Relaxed structures from a DFT study of Mg on Al's site in a stack of amorphous Al2O3 between Mo(110) electrodes

They can include metastable forms and reference structures, such as a clean host or a free molecule. Learned potentials proposed many of the starting structures, and made any amorphous part.

A periodic cell (Al65MgMo80O99), relaxed in r2SCAN:
245
Lattice="10.3305 0 0 -0.961 10.8722 0 0.2817 -0.5914 27.2371" pbc="T T T"
Mo 1.263 0.725 0.016
Mo 8.747 4.188 0.019
Mo 0.829 6.144 0.042
Mo 8.55 6.852 0.044
Mo 5.473 10.558 0.04
Mo 8.947 1.416 0.051
Mo 3.645 2.806 0.062
Mo 6.109 4.957 0.087
Mo 2.487 1.812 2.15
Mo 7.028 8.636 2.114
Mo 4.379 9.324 2.144
Mo 1.768 9.961 2.14
Mo 7.78 0.49 2.184
Mo 5.106 1.171 2.176
Mo -0.133 2.499 2.188
Mo 7.526 3.166 2.196
Mo 4.888 3.881 2.162
Mo 2.263 4.526 2.17
Mo -0.35 5.167 2.177
Mo 7.302 5.934 2.196
Mo 4.631 6.591 2.19
Mo 2.001 7.222 2.167
Mo -0.63 7.917 2.188
Mo -0.858 10.64 2.191
Mo 3.925 0.127 4.388
Mo 1.298 0.77 4.42
Mo 8.971 1.467 4.423
Mo 6.332 2.163 4.398
Mo 3.681 2.83 4.407
Mo 1.052 3.482 4.377
Mo 8.736 4.192 4.412
Mo 6.087 4.871 4.408
Mo 3.449 5.542 4.395
Mo 0.807 6.223 4.392
Mo 8.48 6.921 4.365
Mo 5.833 7.611 4.402
Mo 3.198 8.288 4.404
Mo 0.578 8.938 4.409
Mo 8.244 9.635 4.422
Mo 5.611 10.313 4.39
Mo 5.161 1.11 6.615
Mo -0.14 2.498 6.641
Mo 7.565 3.192 6.647
Mo 2.257 4.558 6.615
Mo -0.375 5.186 6.561
Mo 7.27 5.882 6.606
Mo 4.655 6.617 6.599
Mo 1.994 7.244 6.643
Mo -0.621 7.926 6.627
Mo 7.028 8.643 6.625
Mo 4.385 9.298 6.637
Mo -0.873 10.654 6.628
Mo 7.784 0.469 6.667
Mo 2.496 1.82 6.656
Mo 4.913 3.848 6.666
Mo 1.761 9.95 6.662
Mo 8.523 6.86 8.637
Mo 3.373 5.475 8.708
Mo 5.784 7.57 8.731
Mo 3.902 0.095 8.805
Mo 9.161 1.454 8.807
Mo 3.743 2.741 8.783
Mo 0.952 3.616 8.834
Mo 8.775 4.231 8.85
Mo 3.207 8.142 8.838
Mo 0.51 8.984 8.785
Mo 1.363 0.719 8.912
Mo 6.29 2.101 8.916
Mo 5.984 4.933 8.867
Mo 0.673 6.286 8.939
Mo 5.658 10.394 8.927
Mo 8.245 9.611 8.968
O 7.171 3.702 9.988
O 2.7 4.035 10.028
O 9.794 3.07 10.268
O 1.262 7.662 10.427
O 4.338 7.751 10.739
O 3.006 10.577 10.95
O 1.223 1.014 11.007
Al 7.773 0.554 11.125
Al 5.009 1.346 11.135
Al 8.25 7.724 11.059
O 5.478 4.973 11.18
Al 4.44 9.495 11.213
Al 9.475 10.463 11.153
Al 5.265 6.592 11.666
Al 6.879 3.988 11.751
O 7.993 2.228 11.914
Mg 2.579 3.465 11.86
Al 2.58 0.348 11.994
O 3.58 1.881 11.975
O 6.876 7.256 12.065
Al 0.752 8.014 12.112
Al 9.537 3.284 12.206
O 8.448 4.767 12.171
O 0.477 9.733 12.155
O 9.064 -0.112 12.311
O 9.454 7.335 12.412
O 0.834 3.795 12.592
O 5.986 0.958 12.704
O 4.001 9.458 12.956
O 6.233 3.477 13.366
Al 8.905 5.907 13.426
O 4.818 6.917 13.368
O 1.793 7.612 13.544
Al 7.394 2.086 13.638
O 3.217 4.147 13.554
O 2.97 0.194 13.769
Al 6.524 7.399 13.823
Al 4.786 0.313 13.889
Al 3.537 8.053 13.853
O 8.969 2.942 14.041
Al 7.905 10.348 14.009
Al 1.537 4.335 14.193
Al 4.719 3.68 14.281
O 6.971 8.948 14.278
O 0.029 5.626 14.356
O 7.529 6.142 14.576
O 7.76 0.7 14.733
O 10.415 -0.314 14.929
Al 1.869 -0.13 15.093
O 4.61 2.066 15.071
Al 1.09 6.838 15.081
O 0.972 3.141 15.32
O 4.393 10.407 15.347
O 5.134 5.05 15.383
O 2.292 5.619 15.428
O 3.792 7.863 15.591
Al 9.524 3.287 15.725
O 1.647 9.334 15.887
Al 3.863 6.115 16.012
Al 6.927 -0.132 16.133
Al 6.769 5.301 16.174
O 2.062 1.152 16.28
O 7.866 3.836 16.313
Al 3.741 1.607 16.55
Al 9.844 -0.037 16.627
Al 3.511 9.441 16.632
O 0.385 7.118 16.703
O 7.454 9.844 16.723
O 9.721 1.738 16.902
Al 1.376 2.728 17.084
O 6.651 6.78 17.235
O 6.798 1.209 17.307
O 0.178 4.158 17.294
Al 0.835 8.689 17.408
O 4.248 0.274 17.543
O 3.181 2.924 17.647
O 5.189 9.505 17.561
O -0.281 10.049 17.616
Al 6.945 2.928 17.707
O 5.924 4.331 17.729
O 4.007 6.231 17.71
Al 6.699 8.491 17.683
Al 0.408 5.748 17.913
O 2.599 8.681 18.094
Al 5.71 0.302 18.632
Al 9.531 1.95 18.688
Al 5.377 5.664 18.762
O 8.268 3.167 18.959
O 1.742 6.21 18.993
Al 3.255 7.204 18.986
O 0.872 2.35 19.056
O 9.374 0.297 19.221
O 5.596 2.162 19.242
Al 4.044 3.039 19.207
O 9.573 5.975 19.219
O 0.367 8.471 19.218
O 7.372 8.562 19.332
Al -0.547 9.988 19.465
Al 2.187 9.654 19.649
Al 8.399 4.798 19.687
O 4.948 7.236 19.722
O 4.018 4.681 19.825
O 3.743 10.307 19.943
O 6.751 5.414 20.045
O 1.896 -0.034 20.06
O 6.923 0.264 20.051
Al 0.796 7.039 20.302
Al 7.405 10.133 20.39
Al 1.624 1.658 20.494
O 3.289 2.192 20.634
Al 6.464 7.598 20.633
O 2.356 8.168 20.6
Al 6.543 1.867 20.878
O 9.045 9.845 21.17
O 9.083 4.575 21.357
Al 3.251 5.062 21.386
Al 4.746 10.079 21.377
O 8.137 1.978 21.521
O 6.289 9.163 21.476
O 5.7 3.324 21.597
O -0.345 7.464 21.638
O 1.921 6.14 21.679
Al 6.195 5.014 21.917
O 0.603 2.063 21.953
O 7.301 6.633 22.031
O 5.422 0.871 22.141
Al 9.355 2.974 22.108
O 4.63 5.887 22.133
Al 4.233 2.459 22.211
Al 9.014 6.146 22.17
Al 2.642 7.729 22.359
O 3.901 8.982 22.505
O 2.974 3.764 22.553
Al -0.453 9.073 22.586
O 1.387 -0.278 23.429
O 1.227 8.312 23.501
Al 0.695 1.326 23.644
O 8.404 8.876 23.649
O 9.28 3.488 23.794
O 6.165 4.738 23.768
O 8.955 6.147 23.913
Al 5.5 0.727 24.048
O 4.397 2.196 23.991
Al 4.781 5.992 23.95
O 5.845 7.423 24.04
O 5.761 10.247 23.985
O 9.312 0.947 24.06
O 3.324 7.144 24.072
Al 7.595 7.31 24.115
Al 2.393 3.94 24.241
Al 4.619 8.795 24.193
Al 7.494 10.282 24.235
O 1.18 5.292 24.446
O 6.729 1.971 24.712
O 1.498 2.491 24.702
Al 1.52 9.823 24.7
O 3.318 10.27 24.695
Al 5.481 3.429 24.847
O 3.906 4.669 24.907
Al 9.763 4.865 24.904
Al 1.671 7.018 24.867
Al 8.476 2.353 24.96
O 7.754 7.429 25.934
O 4.923 8.484 26.028
O 7.518 10.155 25.996
Mo 1.293 2.803 27.043
Mo 4.164 -0.365 27.076
Mo 3.764 4.99 27.11
Mo 0.874 8.383 27.138
Mo 6.572 1.704 27.153
Mo 6.099 7.044 27.188
Mo 3.477 7.603 27.232
Mo 8.603 8.941 27.213

A periodic cell (Al65MgMo80O99), relaxed in r2SCAN:
245
Lattice="10.3305 0 0 -0.961 10.8722 0 0.2817 -0.5914 27.2371" pbc="T T T"
Mo 1.249 0.698 0.031
Mo 8.735 4.167 0.035
Mo 0.818 6.117 0.041
Mo 3.184 8.171 0.001
Mo 5.459 10.532 0.049
Mo 8.943 1.397 0.05
Mo 3.633 2.783 0.067
Mo 6.103 4.933 0.094
Mo 8.541 6.827 0.054
Mo 7.02 8.611 2.119
Mo 4.369 9.301 2.147
Mo 1.759 9.936 2.145
Mo 7.769 0.464 2.186
Mo 5.094 1.146 2.178
Mo 2.476 1.79 2.153
Mo -0.148 2.473 2.191
Mo 7.517 3.14 2.198
Mo 4.878 3.856 2.162
Mo 2.251 4.501 2.17
Mo -0.358 5.143 2.183
Mo 7.294 5.908 2.202
Mo 4.623 6.566 2.192
Mo 1.991 7.198 2.167
Mo -0.639 7.89 2.195
Mo -0.87 10.616 2.196
Mo 3.916 0.101 4.384
Mo 1.286 0.745 4.415
Mo 8.962 1.441 4.425
Mo 6.325 2.134 4.395
Mo 3.672 2.804 4.4
Mo 1.041 3.458 4.375
Mo 8.727 4.164 4.412
Mo 6.08 4.842 4.404
Mo 3.441 5.516 4.389
Mo 0.797 6.199 4.388
Mo 8.472 6.895 4.364
Mo 5.825 7.582 4.399
Mo 3.19 8.261 4.4
Mo 0.568 8.913 4.405
Mo 8.234 9.607 4.42
Mo 5.605 10.284 4.386
Mo 5.158 1.075 6.602
Mo 2.484 1.796 6.644
Mo -0.152 2.471 6.641
Mo 7.558 3.163 6.64
Mo 2.249 4.532 6.592
Mo -0.382 5.162 6.556
Mo 7.266 5.85 6.605
Mo 4.656 6.585 6.585
Mo 1.984 7.221 6.629
Mo -0.632 7.898 6.625
Mo 7.024 8.615 6.622
Mo 4.383 9.264 6.625
Mo 1.745 9.926 6.644
Mo -0.883 10.632 6.622
Mo 7.782 0.439 6.664
Mo 4.91 3.816 6.654
Mo 8.512 6.821 8.639
Mo 3.732 2.712 8.747
Mo 3.376 5.469 8.666
Mo 5.785 7.532 8.727
Mo 3.882 0.044 8.761
Mo 9.133 1.412 8.812
Mo 0.959 3.587 8.804
Mo 8.779 4.211 8.845
Mo 3.2 8.113 8.797
Mo 0.494 8.962 8.77
Mo 1.334 0.702 8.899
Mo 6.301 2.068 8.89
Mo 5.991 4.885 8.859
Mo 0.672 6.272 8.932
Mo 5.662 10.361 8.931
Mo 8.236 9.587 8.964
O 7.182 3.649 9.982
O 2.705 4.037 9.965
O 9.839 3.106 10.293
O 1.221 7.66 10.431
O 4.298 7.626 10.692
O 2.943 10.476 10.924
O 1.169 1.007 10.997
Al 4.945 1.249 10.99
Al 8.184 7.784 11.04
Al 4.39 9.385 11.116
O 5.499 4.885 11.219
Al 9.407 10.475 11.165
Al 7.606 0.586 11.3
Al 5.26 6.517 11.651
O 3.558 1.855 11.836
Mg 2.761 3.539 11.781
Al 6.927 3.912 11.754
Al 2.555 0.343 11.938
O 8.028 2.27 11.988
O 6.814 7.307 12.047
Al 9.677 3.416 12.142
O 8.466 4.807 12.12
Al 0.692 8.037 12.091
O 0.428 9.755 12.187
O 9.013 -0.104 12.332
O 9.404 7.366 12.409
O 5.988 0.725 12.45
O 0.998 4.023 12.533
O 3.977 9.257 12.888
O 4.771 6.84 13.341
O 6.35 3.439 13.437
Al 8.81 5.973 13.381
O 3.459 4.094 13.479
O 1.677 7.559 13.547
Al 4.894 0.002 13.683
O 3.089 0.169 13.684
Al 7.682 2.303 13.783
Al 6.434 7.482 13.804
Al 3.451 7.899 13.839
O 9.209 3.122 13.969
Al 7.918 10.38 14.045
Al 1.851 4.292 14.102
O 6.883 9.038 14.26
Al 4.885 3.733 14.389
O 7.46 6.223 14.487
O -0.225 5.598 14.559
O 7.818 0.823 14.723
O 10.469 -0.293 14.905
Al 1.949 -0.143 14.999
Al 1.008 6.769 15.083
O 1.087 3.24 15.204
O 2.362 5.667 15.254
O 4.437 10.488 15.291
O 4.731 2.342 15.39
O 5.19 5.176 15.389
Al 9.731 3.946 15.495
O 3.816 7.893 15.576
O 1.702 9.363 15.871
Al 3.897 6.163 16.033
Al 6.945 0.003 16.134
O 2.122 1.176 16.12
O 7.985 4.017 16.141
Al 6.815 5.484 16.149
Al 9.961 0.026 16.631
Al 3.741 1.655 16.607
Al 3.551 9.498 16.607
O 0.469 7.114 16.731
O 7.503 10 16.681
Al 1.301 2.684 16.893
O 6.758 7.011 17.015
O 10.012 1.742 17.068
O 0.265 4.261 17.165
O 6.818 1.338 17.308
Al 0.902 8.701 17.399
O 4.251 0.28 17.533
Al 7.122 3.067 17.482
O 5.232 9.611 17.522
Al 6.759 8.619 17.622
O -0.236 10.021 17.62
O 6.098 4.464 17.681
O 4.004 6.167 17.74
O 2.974 2.818 17.775
Al 0.411 5.769 17.98
O 2.647 8.683 18.09
Al 5.697 0.377 18.65
Al 9.557 1.955 18.794
O 8.283 3.187 18.852
Al 5.283 5.478 18.892
O 1.747 6.215 19.046
Al 3.27 7.208 18.995
O 9.371 0.269 19.222
O 9.505 5.956 19.196
O 0.409 8.471 19.234
O 5.427 2.12 19.33
Al 3.842 2.889 19.328
O 7.341 8.603 19.317
O 0.666 2.547 19.517
Al -0.553 9.968 19.47
Al 8.379 4.742 19.71
O 4.956 7.141 19.747
Al 2.176 9.661 19.664
O 3.938 4.571 19.864
O 3.742 10.301 19.945
O 1.868 -0.024 20.068
O 6.911 0.308 20.062
O 6.694 5.213 20.102
Al 0.837 7.066 20.359
Al 7.391 10.166 20.391
Al 6.441 7.65 20.623
O 2.385 8.173 20.619
Al 1.511 1.615 20.69
O 3.19 2.103 20.799
Al 6.475 1.896 20.892
O 9.032 9.851 21.188
O 9.109 4.589 21.372
Al 3.203 5.03 21.436
Al 4.721 10.099 21.396
O 8.099 2.069 21.473
O 6.269 9.196 21.476
O -0.353 7.483 21.646
O 5.618 3.299 21.683
O 1.906 6.152 21.714
Al 6.164 4.987 21.925
O 7.272 6.643 21.958
Al 9.354 2.983 22.128
O 4.593 5.86 22.15
Al 8.98 6.167 22.14
O 5.397 0.855 22.195
O 0.558 2.018 22.158
Al 4.175 2.431 22.296
Al 2.652 7.729 22.384
O 3.902 8.98 22.526
O 2.921 3.76 22.624
Al -0.474 9.081 22.61
O 1.348 -0.29 23.506
O 1.224 8.31 23.509
O 8.38 8.876 23.665
Al 0.651 1.304 23.798
O 9.223 3.493 23.823
O 6.154 4.741 23.789
O 8.919 6.154 23.888
Al 4.77 5.984 23.96
O 5.838 7.417 24.027
O 5.739 10.236 24.027
Al 5.471 0.709 24.088
O 9.256 0.941 24.14
O 4.346 2.17 24.066
O 3.316 7.14 24.094
Al 7.582 7.315 24.141
Al 4.608 8.781 24.214
Al 2.359 3.946 24.306
Al 7.465 10.268 24.272
O 1.145 5.295 24.476
O 6.687 1.968 24.731
Al 1.502 9.795 24.738
O 3.3 10.242 24.727
O 1.472 2.5 24.811
Al 5.455 3.428 24.866
O 3.893 4.671 24.928
Al 9.713 4.879 24.902
Al 1.653 7.018 24.879
Al 8.42 2.367 24.986
O 7.741 7.407 25.948
O 4.926 8.447 26.039
O 7.501 10.116 26.026
Mo 4.148 -0.389 27.089
Mo 1.281 2.788 27.05
Mo 3.757 4.971 27.121
Mo 0.863 8.358 27.15
Mo 6.561 1.675 27.166
Mo 6.09 7.015 27.201
Mo 8.597 8.911 27.229

A periodic cell (Al65MgMo80O99), relaxed in r2SCAN:
245
Lattice="10.3305 0 0 -0.961 10.8722 0 0.2817 -0.5914 27.2371" pbc="T T T"
Mo 1.333 0.721 0.024
Mo 8.824 4.179 -0.003
Mo 3.261 8.185 0.017
Mo 8.385 9.542 0.011
Mo 9.019 1.419 0.051
Mo 3.712 2.797 0.069
Mo 6.182 4.955 0.089
Mo 0.889 6.139 0.071
Mo 8.629 6.844 0.061
Mo 5.552 10.562 0.052
Mo 7.107 8.626 2.129
Mo 1.836 9.954 2.15
Mo 7.856 0.483 2.198
Mo 5.179 1.166 2.175
Mo 2.555 1.808 2.159
Mo -0.062 2.492 2.193
Mo 7.601 3.158 2.192
Mo 4.963 3.876 2.169
Mo 2.335 4.517 2.175
Mo -0.275 5.155 2.196
Mo 7.382 5.918 2.2
Mo 4.709 6.577 2.195
Mo 2.079 7.205 2.189
Mo -0.56 7.913 2.214
Mo 4.455 9.31 2.151
Mo -0.791 10.636 2.211
Mo 4.001 0.117 4.39
Mo 1.369 0.765 4.427
Mo 9.056 1.467 4.424
Mo 6.418 2.155 4.402
Mo 3.752 2.828 4.399
Mo 1.129 3.474 4.394
Mo 8.813 4.179 4.423
Mo 6.171 4.856 4.411
Mo 3.526 5.529 4.408
Mo 0.885 6.209 4.41
Mo 8.564 6.905 4.379
Mo 5.918 7.589 4.41
Mo 3.276 8.271 4.404
Mo 0.655 8.923 4.427
Mo 8.326 9.629 4.436
Mo 5.697 10.295 4.379
Mo 5.227 1.114 6.562
Mo 2.339 4.537 6.64
Mo -0.301 5.167 6.581
Mo 7.359 5.859 6.631
Mo 4.738 6.591 6.597
Mo 7.13 8.604 6.624
Mo 4.477 9.274 6.62
Mo 1.836 9.942 6.638
Mo 7.861 0.439 6.688
Mo 2.563 1.817 6.654
Mo -0.068 2.488 6.657
Mo 7.644 3.167 6.652
Mo 4.985 3.849 6.659
Mo 2.084 7.226 6.659
Mo -0.539 7.914 6.654
Mo -0.786 10.639 6.651
Mo 3.984 0.09 8.719
Mo 8.587 6.82 8.672
Mo 5.761 10.372 8.748
Mo 3.846 2.709 8.779
Mo 3.444 5.415 8.761
Mo 5.911 7.55 8.753
Mo 3.337 8.179 8.751
Mo 0.601 8.941 8.837
Mo 1.479 0.719 8.891
Mo 9.248 1.421 8.902
Mo 6.422 2.131 8.873
Mo 1.022 3.591 8.861
Mo 8.837 4.211 8.891
Mo 6.048 4.927 8.854
Mo 0.763 6.249 8.931
Mo 8.379 9.62 9.007
O 7.203 3.707 10.034
O 2.78 3.903 10.088
O 9.838 3.043 10.366
O 1.197 7.506 10.503
O 4.412 7.833 10.704
O 3.037 10.438 10.759
Al 5.202 1.06 10.948
Al 8.037 0.522 11.146
Al 8.129 7.833 11.054
Al -0.631 10.585 11.209
O 1.677 1.027 11.271
O 5.449 4.889 11.416
Al 4.262 9.381 11.507
Al 5.206 6.553 11.626
O 5.503 10.614 11.562
Mg 2.455 2.884 11.731
Al 6.822 3.839 11.79
O 7.915 2.16 12.036
O 6.767 7.307 12.072
Al 0.606 7.871 12.125
Al 2.845 -0.088 12.213
Al 9.572 3.337 12.207
O 8.351 4.703 12.249
O 0.526 9.596 12.186
O 9.283 -0.04 12.401
O 9.293 7.3 12.448
O 4.38 1.268 12.518
O 0.894 3.818 12.584
O 3.23 9.439 12.934
O 4.616 7.119 13.288
O 3.306 3.667 13.36
Al 8.648 5.945 13.434
O 6.257 3.271 13.496
O 1.496 7.443 13.638
Al 7.652 2.254 13.835
Al 6.326 7.538 13.785
Al 3.192 8.023 13.918
O 2.602 0.411 13.971
O 9.188 2.978 14.03
Al 1.774 3.989 14.111
Al 7.867 10.414 14.057
Al 4.339 0.716 14.198
O 6.798 9.08 14.225
Al 4.737 3.595 14.29
O 7.278 6.252 14.541
O 9.889 5.497 14.634
O 7.606 0.747 14.671
O 10.22 -0.216 15.121
O 2.277 5.461 15.103
Al 0.893 6.54 15.073
O 5.035 5.052 15.24
O 4.233 10.457 15.243
Al 1.625 -0.057 15.327
O 4.415 2.148 15.323
O 1.006 3.134 15.39
Al 9.65 3.834 15.568
O 3.608 7.821 15.616
Al 3.746 6.055 15.877
O 1.618 9.451 15.966
Al 6.783 -0.124 16.066
O 7.85 3.94 16.084
Al 6.642 5.35 16.081
O 1.871 1.155 16.56
Al 3.387 9.501 16.625
O 0.541 7.06 16.721
O 7.288 9.847 16.691
Al 3.515 1.674 16.803
Al 9.636 0.024 16.894
O 6.716 1.241 17.248
O 9.659 1.789 17.183
Al 1.047 2.677 17.25
O 0.147 4.309 17.239
O 6.401 6.777 17.162
Al 7.059 2.973 17.443
Al 0.825 8.672 17.409
O 5.056 9.52 17.48
O 4.175 0.283 17.58
O 5.902 4.277 17.581
O 3.824 5.969 17.576
Al 6.55 8.483 17.623
O -0.422 9.886 17.561
O 2.98 2.931 17.891
Al 0.336 5.82 18.04
O 2.573 8.659 18.165
Al 5.649 0.301 18.643
Al 5.304 5.581 18.647
Al 3.212 7.086 18.733
O 8.13 3.284 18.826
Al 9.285 1.929 19.044
O 9.274 0.142 19.076
O 9.328 6.073 19.066
O 1.672 6.287 19.159
O 7.246 8.441 19.244
O 0.398 8.486 19.224
O 5.495 2.056 19.328
O 0.62 2.507 19.286
Al 3.996 2.987 19.326
Al -0.56 9.985 19.407
Al 8.281 4.861 19.614
O 4.771 7.189 19.579
Al 2.106 9.732 19.747
O 1.824 0.121 19.824
O 4.055 4.653 19.84
O 6.647 5.52 19.947
O 6.926 0.178 20.03
O 3.728 10.232 19.965
Al 7.373 9.942 20.307
Al 1.585 1.72 20.523
Al 0.913 7.287 20.496
Al 6.353 7.423 20.55
Al 6.601 1.83 20.806
O 3.269 2.162 20.753
O 8.39 2.006 20.993
O 9.046 9.804 21.098
O 1.756 8.794 21.195
O 9.044 4.58 21.269
Al 3.375 5.221 21.378
O 6.257 9.016 21.402
Al 4.789 10.053 21.367
O 5.857 3.309 21.6
O 2.171 6.442 21.627
O -0.349 7.41 21.719
O 0.639 2.082 22.01
Al 9.404 2.982 22.006
Al 6.271 4.999 21.992
O 7.312 6.563 21.983
O 5.561 0.873 22.128
O 4.777 5.949 22.127
Al 4.303 2.522 22.217
Al 8.99 6.103 22.169
O 3.076 3.904 22.527
Al 2.598 7.947 22.544
Al -0.371 9.089 22.544
O 3.987 9.001 22.552
O 1.43 -0.264 23.416
O 8.468 8.89 23.628
Al 0.731 1.337 23.672
O 9.233 3.485 23.693
O 1.22 8.31 23.748
O 6.184 4.714 23.806
O 8.949 6.114 23.915
Al 5.554 0.723 24.036
O 9.324 0.968 24.009
O 4.433 2.198 23.961
Al 4.84 6.011 23.971
O 5.835 10.247 23.986
O 3.39 7.177 24.127
O 5.934 7.421 24.074
Al 2.434 3.982 24.208
Al 7.681 7.343 24.17
Al 4.71 8.797 24.231
Al 7.564 10.283 24.245
O 1.202 5.306 24.36
O 6.761 1.975 24.697
O 1.546 2.534 24.677
O 3.374 10.282 24.708
Al 1.541 9.896 24.767
Al 8.502 2.375 24.948
Al 5.497 3.415 24.886
O 3.936 4.685 24.916
Al 9.798 4.834 24.873
Al 1.744 6.972 24.961
O 7.846 7.446 25.968
O 7.599 10.154 25.999
O 4.995 8.492 26.052
Mo 1.366 2.81 27.043
Mo 4.235 -0.369 27.082
Mo 3.826 4.98 27.123
Mo 6.642 1.693 27.165
Mo 6.168 7.036 27.203
Mo 0.938 8.372 27.217
